Relaxed structures from a DFT study of the Σ9 (114)[1-10] symmetric tilt grain boundary in fluorite NiSi2

They can include metastable forms and reference structures, such as a clean host or a free molecule. Learned potentials proposed many of the starting structures, and made any amorphous part.

One form of the boundary (42 Ni and 84 Si atoms), relaxed in r2SCAN:
126
Lattice="3.8085 0 0 0 16.1583 0 0 0 27.1069" pbc="T T T"
Si 0.009 2.054 0.021
Si 0.049 10.115 0.124
Ni 1.925 14.216 0.096
Si 1.907 3.822 0.52
Ni 0.029 7.849 0.623
Si 1.948 11.958 0.737
Si 0.009 5.597 1.145
Ni 1.915 1.606 1.291
Si 0.025 13.76 1.335
Si 1.93 7.438 1.921
Ni 0.046 11.544 1.978
Si 1.932 15.55 1.971
Ni 1.912 5.147 2.389
Si 0.038 9.268 2.541
Si 0.014 1.177 2.559
Si 1.913 2.966 3.185
Si 1.952 11.084 3.228
Ni 0.031 15.097 3.216
Si 0.003 4.776 3.702
Ni 1.944 8.883 3.825
Si 0.062 12.852 3.886
Si 1.858 6.562 4.291
Ni 0.01 2.532 4.4
Si 1.94 14.657 4.465
Si 0.02 0.339 5.118
Si 0.052 8.451 5.142
Ni 1.975 12.371 5.132
Ni 3.734 6.204 5.44
Si 1.916 2.162 5.798
Si 2.049 10.115 5.892
Si 3.804 4.002 6.187
Ni 1.924 16.006 6.298
Si 0.078 11.863 6.387
Si 1.949 13.797 6.934
Ni 0.217 9.712 7.242
Si 2.405 5.985 7.373
Si 0.554 7.396 7.371
Ni 1.879 3.761 7.457
Si 0.018 15.63 7.662
Si 0.041 13.25 8.319
Ni 1.913 0.379 8.723
Si 3.805 4.244 8.733
Si 1.97 10.444 8.816
Si 1.903 2.538 9.336
Ni 3.668 6.494 9.347
Si 3.806 8.807 9.505
Ni 1.947 12.759 9.579
Si 0.005 0.773 9.879
Si 1.914 15.004 10.372
Si 1.795 6.912 10.491
Ni 3.797 2.965 10.661
Ni 1.869 9.233 10.921
Si 0.027 13.239 10.888
Si 3.754 5.209 11.187
Si 1.903 11.466 11.481
Ni 0.004 15.437 11.699
Si 1.888 3.387 11.823
Si 3.779 9.657 12.202
Si 3.792 1.508 12.403
Ni 1.853 5.606 12.479
Ni 3.807 11.921 12.793
Si 1.872 7.89 12.863
Si 1.903 15.878 12.936
Ni 1.884 1.942 13.649
Si 3.8 14.104 13.574
Si 3.759 6.043 13.677
Si 1.902 12.337 14.073
Ni 3.78 8.309 14.177
Si 1.86 4.2 14.291
Si 3.8 10.561 14.698
Ni 1.893 14.552 14.845
Si 3.784 2.399 14.888
Si 1.877 0.609 15.524
Ni 3.762 4.614 15.531
Si 1.879 8.721 15.475
Ni 1.897 11.011 15.943
Si 3.77 6.89 16.095
Si 3.795 14.981 16.113
Si 1.895 13.192 16.738
Ni 3.777 1.061 16.769
Si 1.857 5.074 16.781
Si 3.806 11.382 17.255
Si 3.747 3.306 17.44
Ni 1.864 7.275 17.378
Si 1.95 9.596 17.845
Si 1.869 1.502 18.018
Ni 3.798 13.626 17.954
Ni 1.833 3.787 18.685
Si 3.756 7.707 18.695
Si 3.789 15.82 18.671
Ni 0.075 9.954 18.994
Si 1.759 6.043 19.446
Si 1.892 13.996 19.352
Si 0.004 12.156 19.741
Ni 1.884 0.152 19.851
Si 3.731 4.295 19.94
Si 1.86 2.361 20.488
Ni 3.592 6.447 20.795
Si 3.255 8.762 20.924
Si 1.404 10.173 20.926
Ni 1.929 12.398 21.01
Si 3.791 0.529 21.215
Si 3.768 2.908 21.872
Si 0.004 11.914 22.287
Ni 1.895 15.779 22.276
Si 1.839 5.715 22.37
Ni 0.141 9.664 22.9
Si 1.905 13.62 22.889
Ni 1.861 3.399 23.132
Si 0.002 7.351 23.059
Si 3.803 15.385 23.432
Si 1.895 1.154 23.926
Si 2.014 9.246 24.044
Ni 0.011 13.193 24.215
Si 3.782 2.919 24.442
Ni 1.94 6.925 24.474
Si 0.055 10.949 24.741
Si 1.905 4.693 25.035
Ni 3.805 0.721 25.252
Si 1.921 12.771 25.376
Si 0.029 6.502 25.756
Ni 1.956 10.552 26.033
Si 0.017 14.651 25.956
Ni 0.002 4.237 26.347
Si 1.937 8.268 26.417
Si 1.906 0.28 26.49

One form of the boundary (84 Ni and 168 Si atoms), relaxed in r2SCAN:
252
Lattice="7.6171 0 0 0 16.1583 0 0 0 27.082" pbc="T T T"
Si 3.8 2.081 0.014
Si 7.609 2.078 0.014
Si 3.767 10.152 0.107
Si 7.575 10.157 0.124
Ni 1.878 14.252 0.071
Ni 5.698 14.251 0.073
Si 1.905 3.844 0.497
Si 5.711 3.845 0.496
Ni 3.786 7.887 0.621
Ni 7.597 7.885 0.62
Si 1.855 11.998 0.725
Si 5.681 11.998 0.724
Si 3.804 5.62 1.116
Si 7.613 5.623 1.125
Ni 1.893 1.634 1.281
Ni 5.704 1.634 1.28
Si 3.784 13.802 1.304
Si 7.593 13.795 1.318
Si 1.885 7.474 1.92
Si 5.693 7.473 1.917
Ni 3.765 11.583 1.95
Ni 7.573 11.589 1.991
Si 1.876 15.575 1.962
Si 5.687 15.575 1.962
Ni 1.903 5.172 2.365
Ni 5.707 5.172 2.365
Si 3.796 1.202 2.538
Si 7.604 1.198 2.543
Si 3.775 9.309 2.535
Si 7.587 9.305 2.538
Si 1.898 2.991 3.171
Si 5.706 2.991 3.169
Si 1.865 11.126 3.219
Si 5.663 11.125 3.218
Ni 3.777 15.127 3.196
Ni 7.586 15.121 3.196
Si 0.001 4.797 3.677
Si 3.809 4.8 3.683
Ni 1.869 8.928 3.838
Ni 5.681 8.923 3.829
Si 3.749 12.903 3.838
Si 7.556 12.896 3.919
Si 1.954 6.589 4.271
Si 5.761 6.587 4.272
Ni 3.802 2.551 4.382
Ni 7.608 2.551 4.376
Si 1.862 14.679 4.479
Si 5.683 14.678 4.476
Si 7.599 0.344 5.109
Si 3.792 0.359 5.104
Si 3.761 8.473 5.139
Si 7.57 8.463 5.144
Ni 1.85 12.412 5.139
Ni 5.625 12.413 5.141
Ni 0.078 6.22 5.416
Ni 3.885 6.228 5.425
Si 1.888 2.183 5.766
Si 5.708 2.178 5.769
Si 1.746 10.142 5.895
Si 5.592 10.131 5.87
Si 0.002 4.018 6.161
Si 3.813 4.02 6.164
Si 3.732 11.874 6.214
Ni 1.876 16.032 6.276
Ni 5.707 16.022 6.277
Si 7.535 11.877 6.368
Si 2.222 13.793 7.14
Si 5.285 13.768 7.148
Ni 7.388 9.711 7.284
Ni 3.585 9.768 7.299
Ni 1.929 3.767 7.428
Ni 5.736 3.764 7.429
Si 1.405 5.986 7.355
Si 5.203 5.984 7.368
Si 3.253 7.41 7.365
Si 7.059 7.383 7.358
Si 7.601 15.619 7.617
Si 3.793 15.7 7.552
Si 7.582 13.303 8.215
Si 3.769 11.973 8.508
Ni 1.917 0.321 8.707
Ni 5.685 0.334 8.703
Si 0.004 4.203 8.704
Si 3.81 4.215 8.709
Si 1.751 10.365 8.808
Si 5.685 10.358 8.833
Si 1.909 2.496 9.281
Si 5.71 2.501 9.285
Ni 0.133 6.435 9.329
Ni 3.937 6.457 9.336
Si 0 8.698 9.547
Si 3.802 8.739 9.541
Ni 1.884 12.709 9.477
Ni 5.65 12.743 9.479
Si 7.612 0.717 9.831
Si 3.804 0.727 9.863
Si 1.919 14.957 10.343
Si 5.683 14.971 10.343
Si 2 6.875 10.477
Si 5.811 6.873 10.475
Ni 0.012 2.909 10.62
Ni 3.819 2.927 10.625
Si 3.782 13.232 10.834
Si 7.593 13.189 10.785
Ni 1.928 9.209 10.902
Ni 5.742 9.211 10.902
Si 0.046 5.151 11.164
Si 3.853 5.163 11.171
Si 1.889 11.446 11.455
Si 5.724 11.453 11.452
Ni 0 15.371 11.656
Ni 3.807 15.413 11.695
Si 1.918 3.346 11.783
Si 5.731 3.345 11.782
Si 0.022 9.633 12.199
Si 3.829 9.627 12.194
Si 0.018 1.453 12.362
Si 3.825 1.478 12.373
Ni 1.941 5.568 12.454
Ni 5.762 5.566 12.454
Ni 3.808 11.903 12.738
Si 5.738 7.852 12.848
Ni 7.615 11.909 12.75
Si 1.929 7.853 12.85
Si 1.9 15.841 12.908
Si 5.723 15.84 12.907
Ni 1.919 1.907 13.614
Ni 5.739 1.906 13.612
Si 3.85 6.006 13.648
Si 0.008 14.08 13.555
Si 3.817 14.077 13.555
Si 0.042 6.001 13.665
Si 1.906 12.314 14.037
Si 5.712 12.314 14.038
Ni 0.02 8.273 14.161
Ni 3.831 8.271 14.162
Si 1.936 4.161 14.265
Si 5.762 4.16 14.266
Si 0.004 10.536 14.666
Si 3.813 10.538 14.657
Si 3.833 2.356 14.845
Ni 1.914 14.524 14.821
Ni 5.724 14.524 14.822
Si 0.024 2.363 14.859
Si 1.93 0.583 15.503
Si 5.741 0.583 15.503
Ni 0.044 4.569 15.532
Ni 3.852 4.575 15.491
Si 1.924 8.686 15.458
Si 5.732 8.684 15.461
Ni 1.911 10.986 15.906
Ni 5.714 10.986 15.906
Si 3.842 6.849 16.076
Si 0.03 6.854 16.079
Si 0.013 14.961 16.084
Si 3.821 14.956 16.079
Ni 0.031 1.037 16.737
Ni 3.84 1.031 16.737
Si 1.911 13.167 16.71
Si 5.719 13.168 16.712
Si 1.954 5.033 16.759
Si 5.752 5.032 16.76
Si -0.001 11.362 17.218
Si 3.808 11.358 17.224
Si 3.868 3.255 17.379
Ni 1.936 7.236 17.37
Ni 5.748 7.23 17.379
Si 0.061 3.262 17.46
Si 1.856 9.571 17.813
Si 5.663 9.569 17.812
Ni 0.009 13.607 17.917
Ni 3.815 13.607 17.923
Si 1.934 1.48 18.017
Si 5.755 1.479 18.02
Si 0.018 15.815 18.65
Si 3.825 15.799 18.645
Ni 1.992 3.746 18.682
Ni 5.767 3.746 18.68
Si 0.047 7.695 18.685
Si 3.856 7.685 18.68
Ni 3.732 9.931 18.966
Ni 7.539 9.938 18.957
Si 1.909 13.98 19.31
Si 5.729 13.975 19.307
Si 2.025 6.027 19.411
Si 5.871 6.016 19.436
Si 3.804 12.138 19.705
Si 7.615 12.14 19.702
Ni 1.91 0.136 19.818
Ni 5.741 0.126 19.817
Si 3.885 4.284 19.755
Si 0.082 4.281 19.909
Si 2.332 2.39 20.689
Si 5.395 2.366 20.681
Ni 0.229 6.447 20.825
Ni 4.032 6.39 20.84
Si 4.364 8.748 20.906
Si 0.558 8.775 20.899
Si 2.414 10.175 20.909
Si 6.212 10.172 20.896
Ni 1.881 12.395 20.97
Ni 5.688 12.391 20.969
Si 3.824 0.458 21.093
Si 0.016 0.54 21.158
Si 0.035 2.855 21.756
Si 3.848 4.186 22.049
Si 7.613 11.956 22.245
Ni 1.932 15.824 22.244
Ni 5.7 15.837 22.248
Si 5.866 5.794 22.349
Si 3.807 11.943 22.25
Si 1.932 5.8 22.374
Si 1.907 13.657 22.826
Si 5.708 13.663 22.822
Ni 3.68 9.701 22.877
Ni 7.484 9.723 22.87
Ni 1.967 3.415 23.02
Ni 5.733 3.45 23.018
Si 3.815 7.419 23.082
Si 0 7.461 23.088
Si 0.005 15.441 23.372
Si 3.813 15.432 23.404
Si 1.934 1.187 23.884
Si 5.698 1.201 23.884
Si 1.806 9.285 24.016
Si 5.617 9.283 24.018
Ni 3.798 13.231 24.166
Ni 7.605 13.249 24.161
Si 0.024 2.969 24.326
Si 3.836 2.926 24.375
Ni 1.875 6.947 24.443
Ni 5.689 6.949 24.443
Si 3.764 10.995 24.712
Si 7.571 11.007 24.705
Si 1.893 4.706 24.993
Si 5.728 4.712 24.996
Ni 3.81 0.746 25.236
Ni 0 0.787 25.197
Si 1.886 12.813 25.323
Si 5.699 12.813 25.324
Si 3.788 6.531 25.735
Si 7.595 6.526 25.739
Si 3.792 14.681 25.914
Si 7.599 14.705 25.902
Ni 1.855 10.592 25.995
Ni 5.677 10.59 25.995
Ni 0.002 4.25 26.291
Ni 3.809 4.255 26.279
Si 1.894 0.319 26.448
Si 5.717 0.317 26.449
Si 1.879 8.306 26.389
Si 5.688 8.306 26.391

One form of the boundary (44 Ni and 88 Si atoms), relaxed in r2SCAN:
132
Lattice="3.8085 0 0 0 16.1583 0 0 0 28.2998" pbc="T T T"
Si 0.965 8.679 0.124
Ni 2.867 12.804 0.179
Si 2.886 2.422 0.614
Si 2.864 10.551 0.733
Ni 0.985 6.442 0.788
Ni 2.885 0.207 1.223
Si 0.992 4.165 1.298
Si 0.962 12.358 1.422
Ni 0.959 10.062 1.921
Si 2.889 5.986 2.024
Si 2.877 14.193 2.017
Si 0.983 15.969 2.542
Ni 2.9 3.726 2.553
Si 0.974 7.827 2.656
Si 2.917 1.508 3.238
Si 2.865 9.623 3.177
Ni 0.971 13.799 3.284
Ni 2.88 7.37 3.835
Si 0.898 11.484 3.784
Si 0.996 3.325 3.874
Ni 1.023 1.07 4.508
Si 2.889 5.147 4.507
Si 2.879 13.3 4.542
Ni 2.775 11.058 4.874
Si 0.977 7.009 5.228
Si 1.077 15.022 5.284
Si 2.866 8.849 5.605
Ni 0.984 4.709 5.682
Si 2.929 0.613 5.863
Si 1.012 2.502 6.438
Ni 3.024 14.498 6.567
Si 1.462 10.842 6.796
Si 3.42 12.225 6.764
Ni 0.943 8.632 6.855
Si 2.884 4.278 7.087
Ni 2.92 2.007 7.704
Si 1.055 14.991 7.934
Ni 0.967 5.232 8.143
Si 2.873 9.129 8.121
Si 1.008 1.094 8.625
Si 0.965 7.41 8.722
Ni 2.732 11.364 8.747
Si 2.87 13.632 8.893
Si 2.869 5.673 9.291
Si 0.955 3.862 9.922
Si 0.861 11.82 9.865
Ni 2.858 7.878 10.035
Si 2.869 2.166 10.103
Ni 0.926 14.158 10.246
Si 2.816 10.113 10.585
Si 0.942 0.255 10.904
Ni 2.858 4.318 11.219
Si 0.947 8.34 11.187
Si 2.834 14.664 11.502
Si 2.847 6.532 11.838
Ni 0.911 10.554 11.857
Ni 2.851 0.793 12.128
Si 0.923 12.856 12.195
Si 0.951 4.738 12.427
Si 2.844 2.937 13.039
Si 2.817 11.054 13.031
Ni 0.942 6.997 13.056
Si 0.943 1.173 13.466
Ni 2.828 13.329 13.459
Si 0.921 9.237 13.705
Si 2.829 15.554 14.082
Ni 0.942 3.355 14.329
Si 2.843 7.48 14.274
Si 0.922 13.736 14.764
Si 0.945 5.607 14.883
Ni 2.823 9.716 14.937
Si 2.816 11.994 15.448
Ni 0.924 15.951 15.373
Si 2.847 3.8 15.572
Ni 2.849 6.096 16.071
Si 0.931 1.966 16.167
Si 0.919 10.173 16.174
Si 2.825 0.189 16.692
Ni 0.909 12.433 16.703
Si 2.834 8.331 16.806
Si 0.944 6.536 17.327
Ni 2.838 2.36 17.434
Si 0.892 14.65 17.387
Si 2.911 4.675 17.934
Ni 0.928 8.789 17.985
Si 2.812 12.833 18.024
Si 0.93 2.858 18.692
Si 0.92 11.011 18.657
Ni 2.786 15.088 18.658
Ni 1.034 5.1 19.024
Si 2.732 1.136 19.434
Si 2.831 9.149 19.378
Si 0.942 7.309 19.755
Ni 2.824 11.449 19.831
Si 0.879 15.545 20.013
Si 2.797 13.656 20.588
Ni 0.784 1.66 20.717
Si 0.389 3.933 20.914
Si 2.346 5.317 20.946
Ni 2.865 7.526 21.005
Si 0.925 11.88 21.237
Ni 0.889 14.152 21.854
Si 2.754 1.167 22.084
Si 0.936 7.029 22.271
Ni 2.841 10.927 22.293
Si 2.8 15.064 22.775
Ni 1.077 4.794 22.897
Si 2.844 8.749 22.872
Si 0.939 2.526 23.043
Si 0.94 10.485 23.441
Si 2.948 4.338 24.015
Si 2.854 12.296 24.072
Ni 0.951 8.28 24.184
Si 0.94 13.993 24.253
Ni 2.882 2 24.396
Si 0.993 6.045 24.735
Si 2.866 15.903 25.054
Si 2.862 7.818 25.337
Ni 0.951 11.84 25.369
Si 0.975 1.494 25.652
Ni 2.898 5.604 26.007
Si 0.962 9.627 25.988
Si 2.886 3.303 26.345
Ni 0.958 15.365 26.278
Si 2.858 11.42 26.577
Si 0.992 5.104 27.181
Ni 2.867 9.162 27.205
Si 0.964 13.222 27.188
Ni 0.981 2.829 27.609
Si 2.865 14.985 27.616
Si 2.887 6.921 27.855
Si 0.979 0.604 28.232

One form of the boundary (42 Ni and 84 Si atoms), relaxed in r2SCAN:
126
Lattice="3.8085 0 0 0 16.1583 0 0 0 26.9123" pbc="T T T"
Si 0 13.487 0.028
Ni 0 3.219 0.612
Si 1.904 7.18 0.588
Si 1.904 15.271 0.723
Si 0 9.008 1.248
Si 0 0.977 1.314
Ni 1.904 13.012 1.282
Ni 0 6.714 1.83
Si 1.904 2.752 1.932
Si 1.904 10.762 1.9
Ni 1.904 0.58 2.481
Si 0 4.49 2.545
Si 0 13.326 2.608
Si 1.904 6.345 3.11
Ni 0 10.231 3.134
Si 0 15.609 3.37
Si 0 8.08 3.738
Ni 1.904 4.079 3.838
Si 1.904 13.638 4.083
Si 1.904 10.022 4.502
Si 0 11.901 4.598
Ni 1.904 15.8 4.754
Ni 1.904 7.72 4.946
Si 0 3.822 5.102
Si 1.904 1.943 5.198
Si 1.904 5.559 5.617
Ni 1.904 12.158 5.863
Si 0 0.001 5.962
Si 0 7.53 6.33
Ni 0 2.152 6.566
Si 1.904 14.424 6.591
Si 0 5.247 7.093
Ni 1.904 8.66 7.22
Si 0 12.569 7.155
Si 1.904 2.683 7.801
Si 1.904 10.831 7.768
Ni 0 14.793 7.871
Ni 1.904 4.933 8.418
Si 0 9.056 8.386
Si 0 0.928 8.453
Si 1.904 7.192 8.978
Ni 0 11.298 9.088
Si 1.904 15.259 9.112
Ni 1.904 1.314 9.746
Si 0 5.408 9.672
Si 0 13.495 9.762
Si 1.904 3.589 10.276
Ni 0 7.649 10.285
Si 1.904 11.71 10.305
Si 0 9.871 10.903
Si 0 1.791 10.981
Ni 1.904 13.928 11.016
Si 1.904 8.071 11.506
Ni 0 4.04 11.578
Si 1.904 0.008 11.65
Ni 1.904 10.309 12.14
Si 0 6.288 12.176
Si 0 14.366 12.254
Ni 0 0.43 12.871
Si 1.904 4.49 12.88
Si 1.904 12.527 12.852
Ni 1.904 6.765 13.41
Si 0 10.743 13.395
Si 0 2.671 13.484
Si 1.904 8.978 14.044
Ni 0 12.939 14.068
Si 1.904 0.888 14.179
Ni 1.904 3.146 14.738
Si 0 7.151 14.704
Si 0 15.181 14.77
Ni 0 9.444 15.286
Si 1.904 5.396 15.356
Si 1.904 13.407 15.388
Ni 1.904 15.578 15.937
Si 0 11.669 16.002
Si 0 2.832 16.064
Ni 0 5.927 16.59
Si 1.904 9.814 16.566
Si 0 0.549 16.827
Si 0 8.078 17.194
Ni 1.904 12.079 17.294
Si 1.904 2.52 17.539
Si 1.904 6.136 17.959
Si 0 4.257 18.054
Ni 1.904 0.359 18.211
Ni 1.904 8.438 18.402
Si 0 12.336 18.558
Si 1.904 14.216 18.654
Si 1.904 10.599 19.074
Ni 1.904 4 19.319
Si 0 -0.001 19.418
Si 0 8.628 19.786
Si 1.904 1.734 20.047
Ni 0 14.006 20.023
Si 0 10.911 20.549
Si 0 3.59 20.611
Ni 1.904 7.499 20.676
Si 1.904 5.328 21.224
Ni 0 1.365 21.327
Si 1.904 13.475 21.257
Si 0 7.102 21.842
Ni 1.904 11.225 21.874
Si 0 15.23 21.909
Si 1.904 8.967 22.434
Ni 0 4.86 22.545
Si 1.904 0.899 22.568
Si 0 10.75 23.129
Si 0 2.664 23.218
Ni 1.904 14.845 23.202
Ni 0 8.51 23.742
Si 1.904 12.569 23.732
Si 1.904 4.448 23.761
Si 0 6.287 24.359
Si 0 14.367 24.437
Ni 1.904 2.23 24.472
Si 1.904 8.087 24.962
Ni 0 12.119 25.034
Si 1.904 16.15 25.106
Ni 1.904 5.849 25.597
Si 0 9.87 25.632
Si 0 1.792 25.71
Si 1.904 3.631 26.308
Si 1.904 11.668 26.336
Ni 0 15.728 26.327
Si 0 5.416 26.851
Ni 1.904 9.393 26.866

The cleaved cell (44 Ni and 88 Si atoms, net moment 0.5 μB), relaxed in r2SCAN:
132
Lattice="3.8085 0 0 0 16.1583 0 0 0 41.2998" pbc="T T F"
Si 0.944 7.181 6.619
Ni 2.846 11.668 6.731
Si 2.85 5.634 7.17
Si 2.845 13.859 7.252
Si 0.953 3.901 7.649
Ni 2.849 7.899 7.824
Si 0.942 12.067 7.756
Si 2.845 2.008 8.396
Si 2.846 10.153 8.351
Ni 0.941 14.314 8.495
Si 0.939 0.432 8.971
Si 0.945 8.439 8.953
Ni 2.858 4.293 9.146
Si 2.856 6.554 9.645
Ni 0.941 10.65 9.703
Si 2.845 14.71 9.694
Si 0.952 4.765 10.308
Si 0.938 12.896 10.287
Ni 2.844 0.724 10.458
Ni 0.953 7.059 10.864
Si 2.845 11.062 10.905
Si 2.851 2.946 10.972
Si 0.944 9.287 11.548
Si 0.94 1.153 11.631
Ni 2.841 13.268 11.586
Si 2.856 7.497 12.115
Ni 0.949 3.408 12.251
Si 2.839 15.491 12.254
Si 0.956 5.676 12.735
Ni 2.847 9.713 12.833
Si 0.935 13.71 12.832
Si 2.854 3.846 13.488
Si 2.836 11.943 13.482
Ni 0.933 15.904 13.524
Ni 2.861 6.143 13.957
Si 0.943 1.989 14.11
Si 0.941 10.168 14.078
Si 2.851 8.346 14.719
Ni 0.929 12.397 14.746
Si 2.835 0.186 14.776
Si 0.958 6.562 15.226
Ni 2.848 2.394 15.369
Si 0.908 14.616 15.473
Si 2.922 4.723 15.841
Ni 0.945 8.802 15.908
Si 2.831 12.816 16.041
Si 0.939 2.891 16.628
Si 0.938 10.99 16.666
Ni 2.804 15.065 16.713
Ni 1.045 5.137 16.941
Si 2.847 9.153 17.298
Si 2.745 1.153 17.377
Si 0.958 7.327 17.695
Ni 2.843 11.431 17.833
Si 0.896 15.547 18.036
Ni 0.8 1.683 18.649
Si 2.816 13.628 18.609
Si 0.405 3.962 18.842
Si 2.359 5.348 18.871
Ni 2.883 7.554 18.955
Si 0.941 11.865 19.23
Ni 0.907 14.141 19.856
Si 2.769 1.185 20.013
Si 0.953 7.047 20.229
Ni 2.856 10.912 20.284
Si 2.819 15.086 20.729
Ni 1.085 4.807 20.837
Si 2.858 8.737 20.857
Si 0.953 2.54 20.982
Si 0.955 10.47 21.425
Si 2.956 4.34 21.959
Si 2.869 12.28 22.06
Ni 0.964 8.268 22.177
Si 0.962 13.959 22.225
Ni 2.896 1.998 22.333
Si 1.003 6.034 22.698
Si 2.879 15.894 22.998
Si 2.874 7.813 23.336
Ni 0.964 11.815 23.348
Si 0.987 1.475 23.577
Ni 2.905 5.589 23.976
Si 0.975 9.615 23.986
Ni 0.971 15.342 24.208
Si 2.891 3.287 24.286
Si 2.871 11.404 24.552
Si 0.999 5.091 25.142
Si 0.974 13.204 25.148
Ni 2.881 9.169 25.221
Ni 0.986 2.789 25.541
Si 2.877 14.953 25.532
Si 2.894 6.924 25.824
Si 0.981 0.563 26.155
Si 0.978 8.695 26.438
Ni 2.879 12.792 26.431
Si 2.889 2.376 26.832
Ni 0.99 6.462 27.049
Si 2.882 10.554 27.054
Ni 2.887 0.141 27.432
Si 0.986 4.171 27.501
Si 0.975 12.339 27.677
Si 2.892 6.02 28.286
Ni 0.977 10.095 28.255
Si 2.883 14.131 28.303
Ni 2.89 3.729 28.719
Si 0.981 15.887 28.752
Si 0.984 7.849 28.938
Si 2.885 1.499 29.388
Si 2.883 9.648 29.525
Ni 0.979 13.703 29.548
Si 0.985 3.288 30.008
Ni 2.888 7.423 30.143
Si 0.978 11.451 30.166
Ni 0.981 1.052 30.611
Si 2.889 5.135 30.67
Si 2.882 13.264 30.869
Ni 2.882 11.016 31.316
Si 0.983 6.959 31.486
Si 0.978 15.045 31.454
Ni 0.985 4.652 31.778
Si 2.886 0.667 32.07
Si 2.885 8.852 32.076
Si 0.982 2.507 32.526
Ni 2.881 14.586 32.74
Si 0.979 10.708 32.927
Si 2.887 4.506 33.324
Ni 0.98 8.421 33.275
Si 2.883 12.293 33.314
Ni 2.887 2.18 33.744
Ni 0.982 6.056 33.708
Si 2.885 7.206 34.045
Si 0.976 15.15 33.967
Si 0.982 1.342 34.68

The cleaved cell (44 Ni and 88 Si atoms), relaxed in r2SCAN:
132
Lattice="3.8085 0 0 0 16.1583 0 0 0 41.2998" pbc="T T F"
Si 2.848 9.429 6.781
Ni 0.944 5.601 6.953
Si 0.945 7.852 7.16
Si 0.941 15.294 7.275
Ni 2.845 11.619 7.507
Si 2.844 13.889 7.888
Si 0.946 1.525 7.965
Si 2.848 5.79 7.982
Si 0.942 3.992 8.496
Si 0.94 12.04 8.593
Ni 2.849 8.036 8.717
Si 2.848 2.031 9.324
Si 2.845 10.251 9.271
Ni 0.939 14.252 9.426
Ni 2.847 4.263 9.922
Si 0.945 8.429 9.876
Si 0.94 0.267 10.048
Si 2.851 6.57 10.449
Ni 0.94 10.657 10.573
Si 2.843 14.633 10.62
Si 0.944 4.73 11.148
Si 0.937 12.858 11.208
Ni 2.844 0.731 11.292
Ni 0.949 7.001 11.718
Si 2.844 11.056 11.802
Si 2.846 2.972 11.852
Si 0.941 9.238 12.399
Si 0.939 1.162 12.513
Ni 2.84 13.257 12.507
Si 2.853 7.448 12.978
Ni 0.944 3.401 13.121
Si 2.838 15.483 13.129
Si 0.953 5.66 13.608
Ni 2.844 9.677 13.682
Si 0.934 13.693 13.743
Si 2.85 3.826 14.375
Si 2.834 11.903 14.376
Ni 0.932 15.907 14.376
Ni 2.859 6.116 14.827
Si 0.941 1.986 14.996
Si 0.938 10.129 14.954
Si 2.834 0.176 15.649
Si 2.849 8.318 15.583
Ni 0.926 12.355 15.63
Si 0.956 6.53 16.103
Ni 2.846 2.378 16.251
Si 0.907 14.588 16.327
Si 2.92 4.707 16.722
Ni 0.942 8.767 16.778
Si 2.829 12.783 16.923
Si 0.938 2.869 17.512
Si 0.937 10.949 17.544
Ni 2.802 15.039 17.569
Ni 1.042 5.112 17.822
Si 2.844 9.119 18.176
Si 2.746 1.125 18.253
Si 0.956 7.302 18.575
Ni 2.841 11.395 18.711
Si 0.895 15.522 18.906
Ni 0.801 1.652 19.53
Si 2.816 13.598 19.472
Si 0.398 3.933 19.723
Si 2.353 5.317 19.751
Ni 2.881 7.525 19.84
Si 0.941 11.837 20.104
Ni 0.907 14.111 20.722
Si 2.771 1.156 20.895
Si 0.952 7.015 21.113
Ni 2.858 10.869 21.154
Si 2.819 15.054 21.603
Ni 1.089 4.775 21.715
Si 2.859 8.701 21.745
Si 0.956 2.512 21.866
Si 0.957 10.435 22.3
Si 2.959 4.306 22.838
Si 2.871 12.248 22.924
Ni 0.966 8.239 23.064
Si 0.96 13.934 23.093
Ni 2.898 1.965 23.217
Si 1.004 6.003 23.575
Si 2.884 15.861 23.874
Si 2.876 7.783 24.221
Ni 0.967 11.787 24.211
Si 0.99 1.448 24.469
Ni 2.908 5.557 24.847
Si 0.979 9.592 24.869
Ni 0.976 15.309 25.084
Si 2.894 3.259 25.169
Si 2.874 11.372 25.416
Si 1.002 5.062 26.018
Si 0.98 13.168 26.014
Ni 2.885 9.145 26.103
Ni 0.988 2.77 26.431
Si 2.882 14.921 26.411
Si 2.897 6.896 26.692
Si 0.986 0.538 27.03
Si 0.982 8.676 27.331
Ni 2.885 12.748 27.289
Si 2.892 2.366 27.73
Ni 0.993 6.437 27.91
Si 2.887 10.518 27.948
Ni 2.891 0.12 28.295
Si 0.99 4.153 28.398
Si 0.981 12.307 28.546
Si 2.896 5.995 29.148
Si 2.89 14.113 29.142
Ni 0.983 10.059 29.169
Ni 2.895 3.731 29.625
Si 0.986 15.884 29.621
Si 0.988 7.798 29.818
Si 2.891 1.492 30.243
Si 2.889 9.609 30.444
Ni 0.985 13.702 30.382
Si 0.99 3.318 30.928
Ni 2.893 7.363 30.992
Si 0.984 11.454 31.044
Ni 0.987 1.074 31.448
Si 2.894 5.128 31.603
Si 2.89 13.252 31.658
Ni 2.888 11.028 32.195
Si 0.988 6.93 32.398
Si 0.987 15.043 32.357
Si 2.892 0.589 32.832
Ni 0.99 4.651 32.763
Si 2.89 8.775 32.921
Ni 2.891 14.561 33.448
Si 0.989 2.404 33.464
Si 0.985 10.816 33.788
Si 2.894 4.182 34.018
Ni 0.986 8.563 33.961
Si 2.891 12.38 34.143
Ni 2.893 2.008 34.519
